Relaxed structures: Pm-3n Nb3Sn(111) on R-3m RbLuO2(10-14)

2 cells of Nb3Sn(111) on 4 of RbLuO2(10-14), with [10-1] along [20-2-1]; the film is strained by +3.9% and +0.6% in the plane and −2.2% along its normal. The learned potential PET-MAD placed the film on the substrate, for up to three pairs of terminations. DFT then relaxed up to 6 Å on each side of the interface, with the rest of the substrate held and the rest of the film rigid, and the same atoms of each slab alone.

The interface (32 Lu, 48 Nb, 64 O, 32 Rb and 16 Sn atoms), relaxed in r2SCAN+rVV10:
192
Lattice="0 7.5262 0 -13.4658 0 0 0 0 44.8" pbc="T T F"
Rb -11.777 4.44 6.651
Rb -8.411 4.44 6.651
Rb -5.045 4.44 6.651
Rb -1.678 4.44 6.651
O -10.101 6.816 6.984
O -6.734 6.816 6.984
O -3.368 6.816 6.984
O -0.002 6.816 6.984
Lu -11.784 0.636 7.275
Lu -8.418 0.636 7.275
Lu -5.051 0.636 7.275
Lu -1.685 0.636 7.275
O -10.099 2.181 7.373
O -6.732 2.181 7.373
O -3.366 2.181 7.373
O 0.001 2.181 7.373
O -11.783 0.789 9.401
O -8.416 0.789 9.401
O -5.05 0.789 9.401
O -1.683 0.789 9.401
Lu -10.1 2.297 9.595
Lu -6.733 2.297 9.595
Lu -3.367 2.297 9.595
Lu -0.001 2.297 9.595
Rb -13.464 5.937 9.585
Rb -10.097 5.937 9.585
Rb -6.731 5.937 9.585
Rb -3.365 5.937 9.585
O -11.782 3.724 9.876
O -8.416 3.724 9.876
O -5.049 3.724 9.876
O -1.683 3.724 9.876
O -10.099 2.307 11.873
O -6.733 2.307 11.873
O -3.366 2.307 11.873
O 0 2.307 11.873
Lu -11.783 3.76 12.132
Lu -8.416 3.76 12.132
Lu -5.05 3.76 12.132
Lu -1.683 3.76 12.132
Rb -11.783 7.523 12.132
Rb -8.416 7.523 12.132
Rb -5.05 7.523 12.132
Rb -1.683 7.523 12.132
O -10.099 5.214 12.39
O -6.733 5.214 12.39
O -3.366 5.214 12.39
O 0 5.214 12.39
O -11.783 3.813 14.37
O -8.416 3.813 14.37
O -5.05 3.813 14.37
O -1.683 3.813 14.37
Rb -10.099 1.503 14.628
Rb -6.733 1.503 14.628
Rb -3.366 1.503 14.628
Rb 0 1.503 14.628
Lu -10.099 5.266 14.628
Lu -6.733 5.266 14.628
Lu -3.366 5.266 14.628
Lu 0 5.266 14.628
O -11.783 6.719 14.886
O -8.416 6.719 14.886
O -5.05 6.719 14.886
O -1.683 6.719 14.886
O -10.099 5.318 16.866
O -6.733 5.318 16.866
O -3.366 5.318 16.866
O 0 5.318 16.866
Rb -11.783 3.009 17.125
Rb -8.416 3.009 17.125
Rb -5.05 3.009 17.125
Rb -1.683 3.009 17.125
Lu -11.783 6.772 17.125
Lu -8.416 6.772 17.125
Lu -5.05 6.772 17.125
Lu -1.683 6.772 17.125
O -10.099 0.699 17.383
O -6.733 0.699 17.383
O -3.366 0.699 17.383
O 0 0.699 17.383
O -11.783 6.824 19.363
O -8.416 6.824 19.363
O -5.05 6.824 19.363
O -1.683 6.824 19.363
Lu -10.099 0.751 19.621
Lu -6.733 0.751 19.621
Lu -3.366 0.751 19.621
Lu 0 0.751 19.621
Rb -10.099 4.515 19.621
Rb -6.733 4.515 19.621
Rb -3.366 4.515 19.621
Rb 0 4.515 19.621
O -11.783 2.205 19.879
O -8.416 2.205 19.879
O -5.05 2.205 19.879
O -1.683 2.205 19.879
O -6.732 0.799 21.843
O -3.335 0.838 21.828
O -0.003 0.824 21.85
O -10.106 0.792 21.861
Rb -8.395 6.04 22.028
Lu -11.79 2.215 22.118
Lu -8.394 2.193 22.084
Lu -5.042 2.263 22.106
Lu -1.675 2.305 22.101
Rb -1.677 6.037 22.129
Rb -11.75 6.038 22.196
Rb -5.111 6.045 22.206
O -10.114 3.616 22.324
O -6.742 3.64 22.376
O -3.362 3.766 22.409
O -13.389 3.732 22.473
O -4.995 2.316 24.265
O -1.67 2.399 24.255
Rb -3.333 0.131 24.444
Lu -9.953 3.808 24.445
O -8.338 5.137 24.423
Rb -0.081 0.06 24.615
O -11.85 2.23 24.604
O -8.409 2.292 24.562
Lu -6.754 3.75 24.579
Lu -3.363 3.671 24.651
Lu -0.028 3.775 24.695
Rb -10.029 7.4 24.779
Rb -6.819 0.065 24.881
O -11.634 5.083 24.974
O -5.074 5.184 24.954
O -1.7 5.219 25.025
Nb -11.678 2.116 26.761
Nb -4.927 5.571 26.944
Nb -11.123 4.713 27.04
Nb -2.071 5.755 27.01
Nb -8.93 2.339 27.063
Nb -4.057 0.912 27.331
Sn -6.09 2.949 27.711
Sn -12.811 6.922 27.772
Nb -8.462 4.795 28.332
Nb -13.319 3.828 28.397
Nb -3.207 3.872 28.375
Nb -9.965 0.274 28.477
Nb -1.732 0.983 28.466
Nb -6.414 7.482 28.54
Sn -10.587 2.989 29.322
Sn -3.729 6.569 29.373
Nb -12.849 1.165 29.943
Nb -4.286 1.936 29.917
Nb -7.822 1.979 29.856
Nb -6.126 4.852 29.9
Nb -11.063 5.824 29.874
Nb -0.989 5.753 29.923
Sn -1.581 2.965 30.688
Sn -8.317 6.684 30.662
Nb -5.579 0.117 31.392
Nb -10.548 0.99 31.395
Nb -12.305 3.923 31.423
Nb -8.806 3.881 31.433
Nb -2.055 0.135 31.456
Nb -3.846 4.723 31.468
Sn -6.064 2.942 32.146
Sn -12.797 6.705 32.146
Nb -8.309 1.103 32.895
Nb -13.333 2.002 32.901
Nb -3.288 2.003 32.888
Nb -1.576 4.866 32.895
Nb -10.021 5.767 32.888
Nb -6.6 5.766 32.901
Sn -10.56 2.944 33.661
Sn -3.828 6.707 33.661
Nb -1.05 0.098 34.443
Nb -7.783 3.861 34.443
Nb -11.111 0.133 34.473
Nb -6.062 1.028 34.459
Nb -4.378 3.896 34.473
Nb -12.795 4.791 34.459
Sn -1.589 2.938 34.972
Sn -8.322 6.701 34.972
Nb -3.724 1.115 35.931
Nb -8.884 1.904 35.939
Nb -12.348 2.074 35.929
Nb -10.457 4.878 35.931
Nb -2.152 5.667 35.939
Nb -5.615 5.837 35.929
Sn -6.086 2.945 36.703
Sn -12.819 6.709 36.703
Nb -6.802 0.11 37.219
Nb -1.518 1.177 37.226
Nb -3.215 3.729 37.206
Nb -0.069 3.873 37.219
Nb -8.251 4.94 37.226
Nb -9.948 7.492 37.206
Sn -10.573 2.939 38.106
Sn -3.84 6.702 38.106

The strained slab of Pm-3n Nb3Sn(111) alone (48 Nb and 16 Sn atoms), relaxed in r2SCAN+rVV10:
64
Lattice="0 7.5262 0 -13.4658 0 0 0 0 24" pbc="T T F"
Nb -3.958 0.847 6.52
Nb -11.755 1.993 6.499
Nb -8.874 2.349 6.534
Nb -10.69 4.61 6.52
Nb -5.022 5.756 6.499
Nb -2.141 6.112 6.534
Sn -5.976 2.98 6.974
Sn -12.709 6.743 6.974
Nb -9.888 0.297 7.832
Nb -1.69 1.042 7.807
Nb -3.155 4.06 7.832
Nb -8.423 4.806 7.807
Nb -6.397 0.012 7.851
Nb -13.13 3.775 7.851
Sn -10.465 2.968 8.819
Sn -3.732 6.731 8.819
Nb -12.748 1.142 9.231
Nb -7.711 2 9.196
Nb -4.258 2.031 9.243
Nb -6.015 4.905 9.231
Nb -10.991 5.794 9.243
Nb -0.978 5.763 9.196
Sn -1.509 2.965 10.049
Sn -8.242 6.728 10.049
Nb -5.525 0.169 10.797
Nb -1.989 0.173 10.837
Nb -10.497 0.977 10.809
Nb -12.258 3.932 10.797
Nb -8.722 3.936 10.837
Nb -3.764 4.74 10.809
Sn -6.002 2.964 11.51
Sn -12.735 6.727 11.51
Nb -8.247 1.125 12.259
Nb -13.271 2.025 12.265
Nb -3.226 2.026 12.252
Nb -1.514 4.888 12.259
Nb -9.959 5.789 12.252
Nb -6.538 5.788 12.265
Sn -10.498 2.966 13.025
Sn -3.765 6.729 13.025
Nb -0.988 0.12 13.808
Nb -11.049 0.155 13.837
Nb -5.999 1.051 13.823
Nb -7.721 3.884 13.808
Nb -4.316 3.918 13.837
Nb -12.732 4.814 13.823
Sn -1.527 2.96 14.336
Sn -8.26 6.723 14.336
Nb -3.661 1.137 15.295
Nb -8.822 1.926 15.303
Nb -12.285 2.096 15.294
Nb -10.394 4.9 15.295
Nb -2.089 5.689 15.303
Nb -5.552 5.859 15.294
Sn -6.023 2.968 16.067
Sn -12.756 6.731 16.067
Nb -6.739 0.133 16.583
Nb -1.456 1.199 16.59
Nb -3.153 3.752 16.57
Nb -0.006 3.896 16.583
Nb -8.189 4.962 16.59
Nb -9.886 7.515 16.57
Sn -10.511 2.961 17.47
Sn -3.778 6.724 17.47

The interface (32 Lu, 48 Nb, 64 O, 32 Rb and 16 Sn atoms), relaxed in r2SCAN+rVV10:
192
Lattice="0 7.5262 0 -13.4658 0 0 0 0 44.8" pbc="T T F"
Rb -11.777 4.44 7.001
Rb -8.411 4.44 7.001
Rb -5.045 4.44 7.001
Rb -1.678 4.44 7.001
O -10.101 6.816 7.334
O -6.734 6.816 7.334
O -3.368 6.816 7.334
O -0.002 6.816 7.334
Lu -11.784 0.636 7.625
Lu -8.418 0.636 7.625
Lu -5.051 0.636 7.625
Lu -1.685 0.636 7.625
O -10.099 2.181 7.723
O -6.732 2.181 7.723
O -3.366 2.181 7.723
O 0.001 2.181 7.723
O -11.783 0.789 9.751
O -8.416 0.789 9.751
O -5.05 0.789 9.751
O -1.683 0.789 9.751
Lu -10.1 2.297 9.945
Lu -6.733 2.297 9.945
Lu -3.367 2.297 9.945
Lu -0.001 2.297 9.945
Rb -13.464 5.937 9.936
Rb -10.097 5.937 9.936
Rb -6.731 5.937 9.936
Rb -3.365 5.937 9.936
O -11.782 3.724 10.226
O -8.416 3.724 10.226
O -5.049 3.724 10.226
O -1.683 3.724 10.226
O -10.099 2.307 12.223
O -6.733 2.307 12.223
O -3.366 2.307 12.223
O 0 2.307 12.223
Lu -11.783 3.76 12.482
Lu -8.416 3.76 12.482
Lu -5.05 3.76 12.482
Lu -1.683 3.76 12.482
Rb -11.783 7.523 12.482
Rb -8.416 7.523 12.482
Rb -5.05 7.523 12.482
Rb -1.683 7.523 12.482
O -10.099 5.214 12.74
O -6.733 5.214 12.74
O -3.366 5.214 12.74
O 0 5.214 12.74
O -11.783 3.813 14.72
O -8.416 3.813 14.72
O -5.05 3.813 14.72
O -1.683 3.813 14.72
Rb -10.099 1.503 14.978
Rb -6.733 1.503 14.978
Rb -3.366 1.503 14.978
Rb 0 1.503 14.978
Lu -10.099 5.266 14.978
Lu -6.733 5.266 14.978
Lu -3.366 5.266 14.978
Lu 0 5.266 14.978
O -11.783 6.719 15.236
O -8.416 6.719 15.236
O -5.05 6.719 15.236
O -1.683 6.719 15.236
O -10.099 5.318 17.216
O -6.733 5.318 17.216
O -3.366 5.318 17.216
O 0 5.318 17.216
Rb -11.783 3.009 17.475
Rb -8.416 3.009 17.475
Rb -5.05 3.009 17.475
Rb -1.683 3.009 17.475
Lu -11.783 6.772 17.475
Lu -8.416 6.772 17.475
Lu -5.05 6.772 17.475
Lu -1.683 6.772 17.475
O -10.099 0.699 17.733
O -6.733 0.699 17.733
O -3.366 0.699 17.733
O 0 0.699 17.733
O -11.783 6.824 19.713
O -8.416 6.824 19.713
O -5.05 6.824 19.713
O -1.683 6.824 19.713
Lu -10.099 0.751 19.971
Lu -6.733 0.751 19.971
Lu -3.366 0.751 19.971
Lu 0 0.751 19.971
Rb -10.099 4.515 19.971
Rb -6.733 4.515 19.971
Rb -3.366 4.515 19.971
Rb 0 4.515 19.971
O -11.783 2.205 20.229
O -8.416 2.205 20.229
O -5.05 2.205 20.229
O -1.683 2.205 20.229
O -10.089 0.816 22.19
O -6.719 0.84 22.186
O -3.373 0.809 22.208
O -0.011 0.798 22.196
Lu -8.409 2.276 22.43
Lu -11.778 2.209 22.454
Lu -1.701 2.212 22.478
Lu -5.036 2.285 22.451
Rb -11.772 6.036 22.468
Rb -8.451 6.048 22.523
Rb -1.674 5.999 22.505
Rb -5.037 6.051 22.49
O -6.722 3.773 22.745
O -0.025 3.633 22.752
O -10.124 3.692 22.758
O -3.309 3.725 22.813
O -8.389 2.347 24.584
O -5.053 2.363 24.597
O -11.761 2.248 24.74
Rb -6.696 0.08 24.872
O -1.758 2.204 24.895
Lu -13.399 3.69 24.909
Lu -10.112 3.68 24.944
Rb -0.129 7.481 24.924
Rb -9.962 0.168 25.032
Lu -6.761 3.701 24.953
Lu -3.319 3.783 25.043
O -11.732 5.193 25.014
Rb -3.436 7.455 25.09
O -1.555 5.017 25.353
O -8.482 5.116 25.358
O -5.094 5.172 25.448
Sn -11.761 5.994 27.113
Nb -1.684 1.919 27.231
Sn -4.985 2.262 27.174
Nb -8.371 5.392 27.4
Nb -5.521 5.416 27.523
Nb -12.348 1.881 27.6
Nb -0.926 4.413 27.621
Nb -7.46 0.563 27.923
Sn -9.514 2.612 28.23
Sn -2.776 6.452 28.324
Nb -6.709 3.508 28.985
Nb -3.213 3.458 29
Nb -9.895 7.061 29.009
Nb -13.426 7.352 28.987
Nb -11.849 4.216 29.13
Nb -5.086 0.442 29.16
Sn -0.571 2.512 29.895
Sn -7.22 6.167 29.955
Nb -11.242 1.522 30.45
Nb -7.758 1.526 30.461
Nb -9.491 4.419 30.543
Nb -4.431 5.299 30.517
Nb -1.059 5.367 30.466
Nb -2.755 0.689 30.559
Sn -11.753 6.245 31.246
Sn -5.011 2.501 31.263
Nb -0.523 0.524 32.015
Nb -12.229 3.408 32.029
Nb -2.274 3.475 32.034
Nb -7.268 4.262 32.042
Nb -9.024 7.205 32.025
Nb -5.489 7.178 32.07
Sn -9.496 2.483 32.763
Sn -2.763 6.246 32.763
Nb -11.746 0.686 33.462
Nb -6.771 1.514 33.453
Nb -3.262 1.522 33.473
Nb -5.013 4.449 33.462
Nb -9.995 5.285 33.473
Nb -0.039 5.277 33.453
Sn -0.53 2.482 34.264
Sn -7.263 6.245 34.264
Nb -9.475 0.589 35.103
Nb -11.209 3.376 35.09
Nb -7.839 3.446 35.111
Nb -2.742 4.352 35.103
Nb -4.476 7.139 35.09
Nb -1.106 7.21 35.111
Sn -5.034 2.475 35.461
Sn -11.767 6.238 35.461
Nb -7.133 0.642 36.544
Nb -12.327 1.419 36.539
Nb -2.351 1.642 36.523
Nb -0.4 4.405 36.544
Nb -5.595 5.182 36.539
Nb -9.084 5.405 36.523
Sn -9.512 2.484 37.44
Sn -2.779 6.247 37.44
Nb -6.618 3.178 37.735
Nb -13.351 6.941 37.735
Nb -4.889 0.796 37.759
Nb -3.631 3.43 37.758
Nb -11.622 4.559 37.759
Nb -10.364 7.194 37.758

The strained slab of Pm-3n Nb3Sn(111) alone (48 Nb and 16 Sn atoms), relaxed in r2SCAN+rVV10:
64
Lattice="0 7.5262 0 -13.4658 0 0 0 0 24" pbc="T T F"
Sn -4.97 2.584 6.658
Sn -11.703 6.347 6.658
Nb -1.923 1.653 7.385
Nb -12.312 1.792 7.442
Nb -8.655 5.416 7.385
Nb -5.579 5.555 7.442
Nb -7.423 0.532 7.456
Nb -0.69 4.295 7.456
Sn -9.48 2.599 7.962
Sn -2.747 6.362 7.962
Nb -5.124 0.602 8.746
Nb -6.71 3.599 8.745
Nb -11.857 4.365 8.746
Nb -13.442 7.362 8.745
Nb -3.175 3.403 8.766
Nb -9.908 7.166 8.766
Sn -0.496 2.542 9.694
Sn -7.229 6.305 9.694
Nb -2.769 0.731 10.208
Nb -11.196 1.589 10.161
Nb -7.757 1.612 10.193
Nb -9.502 4.494 10.208
Nb -4.463 5.352 10.161
Nb -1.024 5.375 10.193
Sn -5.01 2.55 11
Sn -11.742 6.313 11
Nb -0.541 0.569 11.747
Nb -2.28 3.519 11.742
Nb -7.273 4.332 11.747
Nb -9.013 7.282 11.742
Nb -12.221 3.497 11.767
Nb -5.488 7.26 11.767
Sn -9.495 2.55 12.473
Sn -2.762 6.314 12.473
Nb -11.745 0.753 13.172
Nb -6.77 1.581 13.164
Nb -3.261 1.589 13.183
Nb -5.012 4.516 13.172
Nb -0.037 5.344 13.164
Nb -9.993 5.353 13.183
Sn -0.528 2.549 13.974
Sn -7.261 6.312 13.974
Nb -9.473 0.656 14.813
Nb -11.208 3.443 14.8
Nb -7.838 3.514 14.821
Nb -2.74 4.419 14.813
Nb -4.475 7.206 14.8
Nb -1.105 7.277 14.821
Sn -5.033 2.542 15.171
Sn -11.766 6.305 15.171
Nb -12.326 1.486 16.249
Nb -2.35 1.709 16.233
Nb -5.593 5.249 16.249
Nb -9.083 5.472 16.233
Nb -7.132 0.709 16.254
Nb -0.399 4.472 16.254
Sn -9.51 2.551 17.15
Sn -2.778 6.314 17.15
Nb -6.617 3.245 17.445
Nb -13.349 7.008 17.445
Nb -4.888 0.863 17.469
Nb -3.63 3.498 17.468
Nb -11.621 4.626 17.469
Nb -10.363 7.261 17.468
